Relaxed structures: Co3Nb on amorphous HfO2

The learned potential PET-MAD made the oxide and the electrode by melting and quenching. DFT then relaxed the atoms toward forces of 0.1 eV/Å.

A periodic stack of oxide and electrode (Co71Hf42Nb24O84), relaxed in r2SCAN:
221
Lattice="10.5 0 0 0 10.5 0 0 0 25.4809" pbc="T T T"
Hf 1.993 4.913 0.021
Hf 4.469 10.306 0.036
Hf 5.858 4.115 0.128
Hf 1.097 1.383 0.314
O 7.767 5.294 0.621
Hf 10.246 8.592 0.667
O 9.65 1.985 0.829
Hf 7.663 1.27 0.856
O 5.635 2.256 1.011
O 0.008 4.616 1.208
O 1.039 10.059 1.217
O 1.338 7.61 1.511
O 6.186 10.363 1.459
O 8.799 9.829 1.609
O 3.847 9.395 1.759
O 2.339 5.341 1.875
O 6.859 7.411 1.874
O 1.409 2.328 2.078
O 5.578 4.712 2.082
O 7.796 3.06 2.249
O 9.545 7.297 2.178
Hf 9.872 3.112 2.609
Hf 7.375 5.437 2.68
Hf 0.706 5.999 2.823
Hf 2.171 9.023 2.753
O 4.029 1.284 3.023
Hf 5.506 2.859 2.968
Hf 8.172 8.531 3.035
Hf 5.247 10.191 3.223
O 9.237 4.945 3.389
O 1.531 0.189 3.775
O 6.519 1.338 3.821
Hf 2.344 2.217 3.807
O 9.425 1.635 3.938
O 1.044 3.942 3.946
O 1.406 7.572 4.081
O 3.968 3.422 4.199
O 7.655 6.791 4.224
O 3.863 8.992 4.229
O 6.826 9.386 4.336
O 6.829 4.134 4.494
O 9.525 9.037 4.718
Hf 10.492 0.36 5.076
O 4.778 5.956 5.072
Hf 7.653 2.267 5.269
O 10.491 5.847 5.44
Hf 8.438 5.516 5.544
O 1.253 1.986 5.662
O 9.219 3.577 5.696
Hf 4.124 7.63 5.664
Hf 4.763 4.186 5.952
Hf 0.473 7.727 6.034
Hf 0.816 4.038 6.054
O 8.656 0.585 6.226
O 5.804 2.347 6.152
Hf 7.698 9.132 6.231
O 2.782 4.198 6.413
O 1.127 9.671 6.363
O 2.383 7.2 6.529
O 5.865 8.284 6.516
O 8.772 7.454 6.599
Co 1.078 1.819 7.638
Co 9.088 3.53 7.633
Co 6.854 4.681 7.779
Co 6.579 2.357 7.896
Nb 2.207 9.989 8.048
Nb 8.965 1.221 8.295
Co 2.576 3.836 8.304
Co 8.445 6.459 8.326
Co 2.953 7.711 8.253
Co 4.452 5.657 8.442
Nb 5.322 8.62 8.409
Co 7.141 10.257 8.736
Co 4.853 0.716 8.774
Co 10.239 5.063 8.866
Co 0.418 7.161 8.854
Co 2.704 1.669 9.398
Co 0.587 3.083 9.44
Nb 4.886 3.372 9.499
Co 6.358 6.085 9.468
Nb 9.478 8.879 9.504
Co 0.471 0.459 9.563
Nb 2.241 5.808 9.795
Nb 8.043 3.964 9.898
Co 7.11 8.178 10.08
Co 1.632 8.718 10.071
Co 6.8 1.731 10.157
Co 3.82 9.682 10.319
Co 4.339 7.416 10.615
Co 8.773 6.449 10.658
Co 8.597 0.285 10.83
Co 6.002 10.094 10.756
Co 4.525 5.177 10.996
Co 2.579 3.372 11.139
Co 2.252 0.41 11.315
Co 4.481 1.646 11.358
Co 0.195 7.338 11.548
Nb 0.099 4.761 11.568
Nb 0.305 1.919 11.724
Co 0.173 9.748 11.685
Co 6.18 3.332 11.924
Nb 6.589 6.282 11.922
Co 8.383 2.311 11.953
Co 2.544 5.764 12.171
Co 8.246 4.538 12.341
Co 5.417 8.62 12.395
Nb 8.129 8.77 12.382
Co 6.646 0.831 12.506
Nb 2.534 8.241 12.455
Co 4.05 10.39 12.878
Co 2.786 1.969 13.142
Nb 4.298 4.088 13.286
Co 4.557 6.524 13.379
Co 1.536 3.971 13.46
Co 1.542 10.426 13.523
Nb 9.162 0.53 13.724
Co 0.829 6.386 13.734
Co 10.479 8.585 13.732
Co 9.589 3.379 13.783
Nb 8.984 6.235 13.964
Co 6.688 4.937 14.054
Co 7.345 2.619 14.152
Co 6.723 7.551 14.173
Nb 4.99 1.525 14.51
Co 0.88 1.972 14.519
Co 6.687 10.081 14.476
Nb 4.315 8.733 14.839
Nb 2.676 5.904 15.057
Co 1.84 8.396 15.055
Co 8.707 8.641 15.127
Co 2.809 0.579 15.377
Co 2.911 3.231 15.438
Co 0.31 4.187 15.492
Co 0.352 10.402 15.588
Co 5.385 3.628 15.72
Nb 5.465 6.175 15.812
Co 9.389 2.031 15.89
Nb 7.958 4.2 16.214
Co 7.911 6.717 16.21
Co 8.303 0.037 16.286
Co 6.834 1.748 16.355
Co 6.513 8.66 16.502
Co 4.939 10.425 16.557
Co 0.273 8.454 16.824
Nb 1.338 2.038 17.036
Co 3.83 4.886 17.111
Nb 10.285 6.201 17.101
Co 2.415 7.033 17.125
Co 1.625 4.64 17.274
Nb 2.519 9.515 17.299
Nb 4.365 2.172 17.422
Co 4.569 7.795 17.55
Co 8.609 8.661 17.606
Co 9.872 3.416 17.719
Co 10.19 0.284 17.797
Co 6.684 0.055 18.045
O 7.164 5.143 18.034
O 2.652 2.222 18.747
Hf 7.032 6.988 18.999
O 10.125 6.32 19.169
O 5.099 2.947 19.401
O 5.093 7.323 19.401
O 7.42 1.485 19.525
Hf 7.303 3.626 19.488
O 2.128 9.016 19.515
O 9.274 3.621 19.563
Hf 0.173 8.254 19.56
O 8.541 8.336 19.607
Hf 1.72 0.628 19.799
O 10.265 10.332 19.754
O 3.817 0.217 19.937
Hf 0.426 4.647 19.931
O 6.26 9.731 19.89
O 2.531 5.07 20.219
Hf 4.175 8.757 20.434
Hf 5.585 1.118 20.451
Hf 3.261 3.253 20.497
O 7.164 5.647 20.538
Hf 8.331 10.255 20.59
O 1.206 2.647 20.728
O 7.032 3.328 21.485
O 4.287 2.024 21.745
O 0.346 8.205 21.671
O 1.736 0.41 21.813
O 0.402 5.589 21.762
O 9.271 1.169 21.876
O 2.917 7.846 21.936
O 6.852 0.586 21.962
O 4.566 5.883 22.14
Hf 2.409 5.748 22.211
O 8.396 8.948 22.177
O 5.078 9.093 22.194
Hf 6.489 5.312 22.407
Hf 0.412 1.967 22.625
O 2.735 3.755 22.558
Hf 1.646 9.297 23.016
Hf 7.647 2.156 23.101
Hf 9.726 7.127 23.121
O 6.549 7.327 23.119
O 9.401 3.189 23.221
Hf 6.85 9.5 23.294
O 5.761 3.592 23.54
O 8.244 5.566 23.54
Hf 4.45 7.513 23.571
Hf 4.024 2.47 23.742
O 0.606 0.481 24
O 5.334 0.887 24.034
O 2.769 6.272 24.137
O 0.49 8.291 24.245
O 3.246 9.134 24.272
O 0.152 5.778 24.421
O 7.85 0.477 24.455
O 1.009 3.165 24.649
O 5.414 5.986 24.844
O 8.641 8.055 24.759
Hf 9.389 4.29 24.942
O 5.703 8.713 24.917
O 7.612 2.994 25.02
O 3.045 1.256 25.154
O 3.766 3.873 25.246
Hf 7.024 7.081 25.356

A periodic stack of oxide and electrode (Co71Hf42Nb24O84), relaxed in r2SCAN:
221
Lattice="10.5 0 0 0 10.5 0 0 0 26.0761" pbc="T T T"
O 7.272 0.901 0.07
Hf 3.105 7.538 0.101
O 10.058 10.474 0.167
Hf 3.224 1.804 0.323
O 8.825 3.421 0.512
Hf 6.855 2.799 0.618
O 10.292 5.477 0.672
O 4.588 6.352 0.828
Hf 6.571 6.383 0.829
Hf 5.831 10.109 0.763
O 2.238 5.683 0.88
O 1.499 8.319 1.015
O 7.07 8.45 1.171
O 4.209 8.928 1.207
O 5.05 1.757 1.422
O 9.613 8.19 1.418
O 2.227 0.526 1.515
Hf 0.223 3.529 1.549
O 2.322 3.094 1.906
Hf 0.373 9.938 1.902
O 5.966 4.447 1.965
Hf 3.847 4.638 1.967
Hf 0.545 6.77 2.053
O 7.947 6.116 2.203
O 0.033 1.698 2.434
O 7.362 2.318 2.622
O 5.955 10.255 2.791
O 8.992 10.097 2.877
Hf 8.077 8.174 3.031
O 0.738 4.926 3.088
O 2.608 7.672 3.259
Hf 4.301 8.958 3.268
Hf 2.292 1.531 3.409
Hf 7.485 4.576 3.548
O 5.884 7.727 3.541
O 3.946 2.879 3.629
Hf 5.637 1.66 3.651
O 3.864 5.47 3.708
Hf 8.903 1.419 3.762
O 9.871 7.328 3.772
O 1.234 10.191 3.811
O 9.196 3.538 3.99
O 3.915 0.364 4.117
O 6.138 3.675 4.644
O 7.598 6.16 4.73
O 7.157 1.028 4.935
O 1.318 2.378 4.867
Hf 0.531 4.166 4.969
O 7.819 8.718 5.004
Hf 2.859 6.87 5.071
Hf 4.281 4.074 5.344
O 9.676 0.652 5.45
O 4.155 8.498 5.35
O 2.274 4.944 5.567
Hf 6.105 7.549 5.653
O 1.155 7.741 5.71
Hf 0.753 9.733 5.734
Hf 9.225 7.073 5.829
O 4.699 6.032 6.04
O 4.606 2.085 6.072
O 9.965 5.257 6.238
Hf 8.033 10.374 6.439
Hf 4.313 0.16 6.529
O 2.394 10.29 6.601
O 9.584 8.93 6.676
O 6.068 9.489 6.753
O 7.496 6.946 7.003
Co 6.271 2.158 7.84
Co 3.947 5.517 7.831
Co 4.096 3.075 7.89
Co 10.496 5.494 8.101
Co 10.28 8.357 8.389
Co 10.412 2.681 8.465
Co 10.39 0.321 8.552
Co 2.12 10.073 8.616
Co 2.151 1.935 8.694
Co 1.969 4.442 8.665
Co 7.66 7.596 8.713
Co 8.056 3.422 8.781
Co 8.178 1.076 8.891
Nb 6.121 9.782 8.923
Nb 6.012 4.968 9.019
Co 4.334 0.804 9.095
Nb 1.784 7.242 9.175
Co 4.985 7.443 9.496
Co 9.49 6.578 9.904
Co 3.939 3.48 10.079
Co 9.993 4.228 10.051
Co 3.523 5.781 10.101
Nb 8.776 9.398 10.067
Nb 6.022 2.168 10.337
Co 3.483 9.07 10.321
Co 0.882 9.28 10.448
Co 1.701 3.27 10.622
Nb 0.183 1.355 10.751
Co 7.765 4.794 10.903
Nb 7.09 7.17 10.925
Co 8.602 2.596 10.962
Co 1.086 5.591 10.985
Nb 3.048 1.04 11.171
Co 5.775 9.508 11.383
Co 5.473 4.926 11.457
Co 7.573 0.623 11.571
Co 4.771 7.197 11.924
Co 3.075 4.873 12.16
Nb 2.411 7.364 12.177
Nb 10.114 7.584 12.159
Co 9.709 10.23 12.261
Co 9.559 4.971 12.371
Co 4.289 3.005 12.485
Co 7.873 8.821 12.605
Co 1.605 9.71 12.574
Co 5.355 0.924 12.694
Co 3.876 9.502 12.893
Nb 1.137 3.268 12.96
Nb 6.916 3.27 13
Co 9.147 1.977 13.169
Nb 7.43 6.154 13.511
Co 0.786 1.035 13.604
Co 3.073 1.351 13.628
Co 5.847 8.381 13.683
Co 1.19 5.584 13.765
Nb 4.584 5.601 14.056
Nb 7.311 0.338 14.166
Co 2.979 3.831 14.541
Co 9.742 6.779 14.454
Co 1.437 7.775 14.537
Nb 10.045 9.543 14.507
Nb 9.323 4.234 14.691
Co 4.594 0.053 14.898
Co 3.816 8.001 14.868
Co 7.938 8.208 14.963
Co 2.226 9.96 14.978
Nb 5.015 2.518 15.072
Co 6.816 4.473 15.26
Co 10.089 1.792 15.436
Co 2.138 1.698 15.729
Co 7.792 2.289 15.678
Co 6.113 6.783 15.712
Co 2.583 5.897 15.785
Co 1.025 3.907 15.859
Co 6.021 9.099 15.988
Co 4.612 4.771 16.433
Co 8.427 6.119 16.434
Co 9.864 8.193 16.504
Co 8.377 10.196 16.463
Co 1.818 8.365 16.707
Co 6.399 0.778 16.837
Co 0.206 10.392 16.773
Nb 0.448 6.039 16.904
Co 3.902 9.499 16.885
Co 9.193 3.899 17.055
Co 4.21 1.415 17.191
Nb 4.241 7.104 17.17
Co 6.056 3.067 17.379
Nb 2.965 3.485 17.55
Co 0.663 2.228 17.551
Co 6.516 5.427 17.6
Nb 7.559 8.089 17.647
Nb 2.2 0.226 17.937
Nb 8.916 1.726 17.982
Co 5.591 9.768 18.32
O 0.388 6.069 18.903
O 8.296 3.532 19.075
Hf 8.769 5.676 19.219
O 8.129 7.663 19.538
O 2.66 3.877 19.58
O 2.2 0.353 19.888
Hf 1.347 2.259 20.088
O 5.715 9.988 20.171
Hf 6.658 3.42 20.394
O 4.913 2.409 20.5
O 7.085 5.383 20.522
Hf 1.262 5.879 20.703
Hf 4.086 0.498 20.769
Hf 7.268 8.941 20.937
O 10.121 2.13 20.982
O 9.725 5.454 21.051
O 9.279 9.753 21.152
O 3.253 5.917 21.425
Hf 3.559 3.755 21.519
O 1.261 4.063 21.62
O 2.696 1.916 21.669
O 7.874 2.707 21.746
O 5.714 7.703 21.698
O 1.03 7.444 21.848
O 3.411 9.223 21.893
Hf 8.905 0.943 22.145
O 7.088 0.117 22.241
O 5.522 4.223 22.196
Hf 9.778 3.888 22.328
Hf 6.93 6.179 22.391
O 8.242 7.702 22.387
Hf 3.892 7.387 22.689
Hf 10.182 8.577 22.711
O 4.697 0.735 22.79
O 8.196 4.873 23.341
O 1.011 10.146 23.313
O 9.751 2.253 23.588
O 3.251 3.928 23.556
Hf 3.124 10.324 23.637
O 5.397 6.246 23.797
O 9.037 10.319 23.925
Hf 6.294 0.589 24.053
O 0.138 4.787 24.055
Hf 5.175 4.247 24.256
O 2.694 6.413 24.409
O 3.613 8.611 24.464
O 6.209 2.563 24.587
O 10.055 7.932 24.551
Hf 0.248 1.003 24.711
O 2.258 1.269 24.722
O 6.648 9.313 24.935
Hf 1.956 4.681 24.963
O 4.542 0.448 25.34
Hf 8.929 5.093 25.255
O 7.984 6.839 25.489
Hf 8.654 8.854 25.594
O 6.759 4.699 25.675
O 0.989 2.927 25.868
O 3.875 3.77 25.929

A periodic stack of oxide and electrode (Co71Hf42Nb24O84), relaxed in r2SCAN:
221
Lattice="10.5 0 0 0 10.5 0 0 0 25.1874" pbc="T T T"
O 5.591 3.429 0.028
O 9.537 0.399 0.298
Hf 1.21 0.509 0.404
O 3.129 7.539 0.45
O 0.731 9.025 0.392
Hf 7.788 3.545 0.487
Hf 4.918 5.527 0.602
O 9.382 7.226 0.815
O 7.449 9.113 0.761
O 6.976 5.344 0.949
O 5.022 0.737 1.194
O 7.323 1.537 1.228
Hf 3.891 2.649 1.199
Hf 1.246 7.311 1.317
O 5.456 7.285 1.509
Hf 4.279 9.082 1.612
O 1.839 3.029 1.696
Hf 7.495 7.243 1.7
O 2.638 10.251 1.772
O 9.065 3.366 2.019
Hf 9.158 1.307 2.222
O 4.416 4.477 2.196
O 0.505 0.616 2.372
O 1.22 5.756 2.705
Hf 6.065 1.056 2.958
O 2.855 8.066 3.03
O 0.244 8.247 3.034
O 4.307 2.22 3.176
O 7.979 0.126 3.266
O 6.744 3.012 3.331
O 5.193 9.631 3.308
O 8.396 5.821 3.423
O 7.483 8.096 3.465
Hf 1.479 3.773 3.578
Hf 1.521 9.835 3.563
O 9.541 2.117 4.037
Hf 8.438 3.853 4.135
O 5.208 6.165 4.115
Hf 5.111 4.03 4.152
Hf 10.316 6.569 4.157
O 3.035 4.609 4.47
Hf 3.235 6.68 4.463
O 10.401 4.546 4.6
O 1.625 2.122 4.669
Hf 8.498 9.413 4.823
O 10.457 10.202 4.91
O 3.006 10.386 4.933
O 6.043 0.835 4.97
Hf 7.02 6.69 4.982
O 6.884 4.682 5.242
O 1.401 7.022 5.296
Hf 4.921 9.58 5.332
O 9.036 7.476 5.431
O 4.064 7.837 5.837
O 6.728 8.676 5.779
Hf 10.135 1.571 5.876
O 4.73 2.901 5.896
O 8.28 0.478 6.14
Hf 3.088 1.609 6.063
O 8.522 2.98 6.158
Hf 6.561 1.568 6.812
O 4.76 0.37 6.961
O 1.314 1.919 7.012
Co 1.504 6.923 7.164
Co 4.556 4.274 7.312
Co 7.666 8.077 7.467
Co 4.007 6.894 7.607
Co 9.292 10.177 7.618
Co 2.459 4.926 7.75
Co 6.411 5.824 7.801
Co 1.019 0.212 8.036
Nb 8.372 3.797 7.99
Co 3.372 0.062 8.383
Co 0.222 5.088 8.446
Nb 10.136 7.84 8.484
Co 1.939 8.729 8.736
Co 6.053 3.722 8.841
Co 8.517 6.133 8.77
Nb 1.261 2.609 8.919
Co 5.675 10.289 8.855
Co 9.276 1.583 9.12
Co 6.487 7.726 9.341
Co 7.82 9.896 9.26
Co 4.356 1.889 9.355
Co 7.038 1.848 9.531
Co 3.463 3.918 9.564
Co 4.762 5.82 9.579
Nb 2.15 6.346 9.77
Nb 4.181 8.516 9.842
Co 10.277 10.062 9.833
Co 9.493 3.859 10.176
Nb 7.068 5.442 10.596
Co 10.166 6.014 10.641
Nb 2.24 0.1 10.707
Co 1.398 4.235 10.724
Co 0.136 1.745 11.019
Nb 8.851 8.126 10.95
Co 0.988 8.222 11.018
Co 5.383 3.438 11.072
Co 8.326 0.46 11.252
Nb 5.49 0.862 11.342
Co 6.554 9.132 11.254
Co 2.986 2.486 11.493
Co 5.356 7.044 11.637
Nb 7.854 2.884 11.846
Co 3.067 7.311 11.894
Co 10.449 10.002 12.121
Nb 3.569 4.987 12.182
Co 4.289 9.145 12.277
Co 8.793 5.469 12.456
Co 1.054 6.209 12.474
Nb 0.276 3.608 12.722
Co 7.328 7.4 12.823
Co 3.596 0.651 13.005
Co 1.373 1.125 13.008
Co 6.281 5.059 12.994
Co 1.946 9.039 13.175
Co 8.391 9.579 13.169
Co 9.464 1.366 13.252
Co 7.106 1.112 13.532
Nb 5.358 2.918 13.632
Co 6.084 9.508 13.668
Nb 10.027 7.756 13.801
Co 2.758 2.752 13.975
Co 1.685 4.841 14.334
Co 2.686 7.021 14.271
Co 9.966 5.393 14.415
Nb 5.221 7.018 14.364
Co 0.238 10.191 14.474
Co 7.73 5.978 14.618
Co 3.836 9.24 14.633
Nb 8.4 3.366 14.71
Co 3.936 4.759 14.665
Co 4.91 0.873 14.885
Co 0.389 2.219 15.02
Co 7.628 8.29 15.17
Nb 8.551 0.236 15.542
Nb 2.407 0.774 15.517
Co 6.144 4.573 15.631
Co 1.818 8.825 15.771
Co 6.68 1.996 15.883
Co 10.035 8.383 16.116
Co 2.184 3.513 16.192
Co 10.463 4.332 16.29
Nb 1.286 6.493 16.292
Nb 5.871 9.608 16.322
Co 3.873 7.846 16.533
Co 0.196 0.035 16.742
Nb 4.348 2.615 16.698
Co 4.235 5.476 16.775
Nb 8.751 6.362 16.751
Co 6.233 6.9 16.75
Co 8.203 8.951 17.518
Nb 10.498 2.28 17.591
Nb 7.365 3.694 17.56
Co 8.213 1.363 17.737
Co 9.348 4.525 18.225
O 1.497 6.681 18.377
Co 6.096 8.64 18.485
O 0.9 0.36 18.552
O 4.127 1.837 18.584
Hf 2.037 4.726 18.579
O 3.983 4.829 18.649
Hf 1.008 8.698 18.682
O 9.438 8.587 19.06
O 1.222 2.891 19.297
O 6.412 3.655 19.348
Hf 5.527 5.881 19.293
Hf 2.454 1.177 19.59
O 8.01 1.202 19.637
O 4.754 7.717 19.633
Hf 5.933 1.522 19.681
O 9.77 4.57 19.998
O 2.451 9.55 20.036
O 6.189 9.969 20.142
Hf 9.318 6.697 20.276
Hf 8.346 9.787 20.303
O 7.34 5.794 20.446
O 0.549 7.751 20.62
O 2.152 4.904 20.696
Hf 4.409 9.246 20.849
O 4.176 0.867 20.883
Hf 7.927 3.834 20.905
O 7.983 7.988 21.241
Hf 0.669 3.578 21.28
O 4.887 5.628 21.265
O 6.598 2.296 21.424
O 1.797 1.813 21.465
O 9.91 10.275 21.517
O 9.43 2.678 21.897
O 9.557 5.657 22.049
Hf 1.034 8.95 22.159
Hf 6.646 6.644 22.301
O 5.367 8.258 22.314
Hf 3.237 5.224 22.371
O 3.971 3.22 22.617
O 3.125 9.633 22.63
O 7.059 4.557 22.666
O 2.473 7.136 22.65
Hf 3.213 1.255 22.881
O 1.447 4.183 23.039
Hf 5.882 2.957 23.171
Hf 9.531 1.174 23.282
O 10.275 8.037 23.362
O 0.92 0.118 23.498
O 5.221 1.034 23.489
O 8.098 10.155 23.541
O 4.856 6.171 23.782
Hf 3.923 8.024 23.782
Hf 9.562 6.131 23.948
O 7.766 7.053 23.927
O 7.673 2.151 24.048
O 0.284 2.23 24.628
O 9.363 4.334 24.74
O 2.868 1.592 24.84
Hf 6.549 0.254 24.865
Hf 9.213 8.977 24.881
O 5.009 9.297 24.883
O 0.876 5.979 25.037
Hf 1.194 3.978 25.051
O 3.197 4.409 25.121

A periodic stack of oxide and electrode (Co71Hf42Nb24O84), relaxed in r2SCAN:
221
Lattice="10.5 0 0 0 10.5 0 0 0 25.5192" pbc="T T T"
Hf 5.959 7.133 0.282
Hf 8.441 9.677 0.336
Hf 6.178 2.489 0.38
O 2.175 0.701 0.508
O 9.982 8.317 0.604
O 1.826 5.513 0.934
O 5.094 4.093 1.029
O 7.402 0.905 1.143
O 1.985 8.188 1.134
O 7.457 6.083 1.311
O 6.791 8.84 1.335
O 4.89 1.389 1.4
O 0.076 2.366 1.478
O 2.735 3.268 1.541
O 9.854 5.123 1.488
O 7.81 3.369 1.602
O 4.472 6.665 1.58
O 4.056 9.593 1.598
O 9.585 10.365 1.989
Hf 0.924 4.098 2.264
Hf 3.052 1.276 2.405
Hf 5.876 10.348 2.417
Hf 8.855 1.72 2.474
Hf 0.289 8.712 2.488
Hf 4.328 4.676 2.807
Hf 3.539 7.972 2.76
O 1.734 10.185 2.995
Hf 8.229 5.379 3.055
O 9.447 7.171 3.196
O 6.192 5.001 3.543
O 7.412 0.64 3.626
O 2.208 4.783 3.638
O 1.752 7.582 3.652
O 5.257 8.764 3.7
O 4.382 0.537 3.786
O 9.639 3.958 3.825
O 1.845 2.083 3.871
O 4.244 3.113 3.961
O 4.061 6.448 4.111
O 9.736 1.461 4.453
O 10.086 9.425 4.491
Hf 1.093 0.298 4.835
O 7.807 6.172 4.96
Hf 2.141 6.176 5.143
Hf 9.197 7.637 5.159
Hf 8.22 0.316 5.413
Hf 2.886 3.114 5.431
Hf 5.72 5.927 5.397
Hf 4.746 9.781 5.418
O 2.697 9.854 5.597
Hf 10.038 3.112 5.772
O 1.114 4.426 5.846
O 7.85 8.912 5.816
O 0.433 7.052 5.903
O 6.262 0.525 5.954
O 3.668 4.956 5.989
O 5.321 7.825 6.09
O 1.132 1.905 6.201
O 8.197 2.252 6.375
O 6.098 4.284 6.495
O 4.074 1.878 6.564
Hf 6.148 2.363 6.941
Co 2.103 9.598 7.457
Co 3.317 6.025 7.603
Co 4.119 8.3 7.629
Co 0.96 4.876 7.725
Co 8.221 8.404 7.682
Co 6.254 7.334 7.84
Nb 0.413 7.088 7.92
Co 0.822 1.05 8.017
Nb 3.831 0.793 8.346
Co 5.409 4.862 8.27
Co 5.924 9.753 8.351
Co 8.674 2.503 8.498
Nb 8.341 0 8.832
Co 9.119 5.15 8.822
Co 0.172 9.369 8.906
Co 0.231 3.312 9.046
Co 2.355 7.826 9.05
Co 6.216 1.466 9.28
Co 4.683 6.786 9.427
Co 4.498 3.054 9.504
Co 9.16 7.494 9.571
Co 2.301 2.194 9.737
Co 6.891 3.641 9.719
Nb 2.601 4.868 9.662
Co 7.021 5.927 9.801
Co 4.302 9.045 9.94
Co 6.951 8.198 9.955
Co 2.199 10.143 9.991
Nb 0.04 1.043 10.382
Co 0.368 5.79 10.553
Co 4.099 0.982 10.879
Co 8.18 1.62 10.875
Co 4.927 4.924 10.881
Nb 9.093 3.901 11.009
Co 8.923 9.533 11.005
Nb 6.278 10.227 11.016
Co 2.916 7.037 11.085
Nb 0.703 8.219 11.151
Co 1.081 3.41 11.339
Co 3.449 3.21 11.764
Nb 5.991 2.471 11.851
Nb 8.561 6.831 11.908
Co 2.099 1.242 12.039
Nb 5.21 7.231 11.961
Co 6.958 5.005 12.061
Co 3.434 9.546 12.084
Co 7.091 8.62 12.616
Nb 2.467 5.335 12.761
Co 0.972 9.994 12.802
Co 7.786 0.458 12.973
Nb 9.978 1.676 12.993
Co 10.443 4.532 13.082
Co 9.382 9.189 13.244
Co 5.301 0.063 13.277
Co 7.981 3.073 13.263
Co 0.265 6.803 13.372
Co 2.591 7.858 13.44
Co 1.613 3.037 13.581
Nb 5.274 4.365 13.735
Nb 3.809 1.801 13.985
Co 8.49 5.191 14.02
Co 4.796 8.488 14.131
Nb 6.671 6.802 14.45
Co 2.933 9.999 14.558
Co 4.019 6.322 14.659
Co 9.089 7.516 14.74
Co 1.25 1.107 14.755
Nb 6.718 1.627 14.829
Co 0.851 8.754 14.761
Co 7.09 9.365 14.769
Co 9.724 2.899 15.233
Co 1.714 6.514 15.299
Nb 9.461 10.49 15.429
Nb 2.327 4.005 15.601
Co 10.207 5.21 15.64
Co 7.402 3.905 15.674
Co 4.865 3.105 15.81
Co 5.068 10.098 15.815
Co 3.035 1.343 16.432
Co 5.404 7.539 16.438
Co 5.618 5.291 16.491
Co 7.986 6.025 16.47
Co 7.318 0.268 16.724
Co 8.053 8.32 16.669
Co 1.226 10.094 16.68
Co 3.446 6.022 16.829
Nb 0.015 7.659 16.824
Nb 3.209 8.71 16.771
Nb 0.743 1.931 17.2
Nb 5.12 1.274 17.536
Nb 8.236 2.365 17.499
Co 3.661 3.684 17.706
Co 6.228 9.128 17.704
Co 9.415 10.478 17.826
Co 6.095 3.538 17.95
O 0.411 7.559 18.783
Hf 6.575 6.385 18.944
O 3.178 8.789 18.854
O 0.893 2.164 19.233
Hf 1.253 9.44 19.177
O 8.865 3.252 19.266
O 4.543 0.713 19.391
O 3.284 4.01 19.536
O 6.742 8.528 19.476
O 7.724 1.028 19.747
O 6.416 4.388 19.669
O 8.517 6.157 19.705
O 9.83 10.041 19.766
Hf 2.814 2.056 19.888
O 4.797 6.893 19.937
Hf 4.808 9.067 20.056
Hf 9.682 1.615 20.219
Hf 6.039 1.988 20.385
Hf 3.388 5.596 20.61
Hf 10.389 6.87 20.598
O 2.091 0.235 20.659
Hf 8.206 4.428 20.832
Hf 7.964 9.618 20.817
O 1.403 5.562 21.06
O 1.294 8.289 21.089
O 6.063 0.042 21.326
O 4.279 2.111 21.44
O 9.233 8.159 21.647
O 1.897 2.936 21.746
O 9.593 3.032 21.759
O 6.984 2.978 21.945
O 4.007 8.871 21.882
O 8.841 0.565 21.994
O 9.572 5.544 22.039
O 6.972 5.67 21.989
O 4.205 4.822 22.12
O 6.772 8.378 22.095
Hf 2.172 9.536 22.34
Hf 0.707 4.265 22.699
Hf 8.121 7.073 22.981
Hf 3.211 2.021 23.111
Hf 8.372 1.978 23.333
Hf 5.783 4.664 23.318
Hf 5.788 9.707 23.301
O 1.436 0.743 23.383
O 3.84 0.133 23.675
O 1.709 5.579 23.912
O 6.685 0.883 24.072
O 1.81 8.447 24.088
O 4.618 3.031 24.254
O 9.889 3.301 24.278
O 1.966 3.128 24.356
O 7.025 5.995 24.422
O 7.575 8.579 24.383
O 7.294 3.516 24.464
O 9.585 6.317 24.468
O 4.601 5.773 24.587
O 9.381 0.709 24.742
O 4.867 8.581 24.769
Hf 0.626 1.669 25.077
Hf 0.899 6.949 25.223
Hf 3.21 4.497 25.309
Hf 3.09 9.498 25.372
Hf 8.531 4.894 25.506
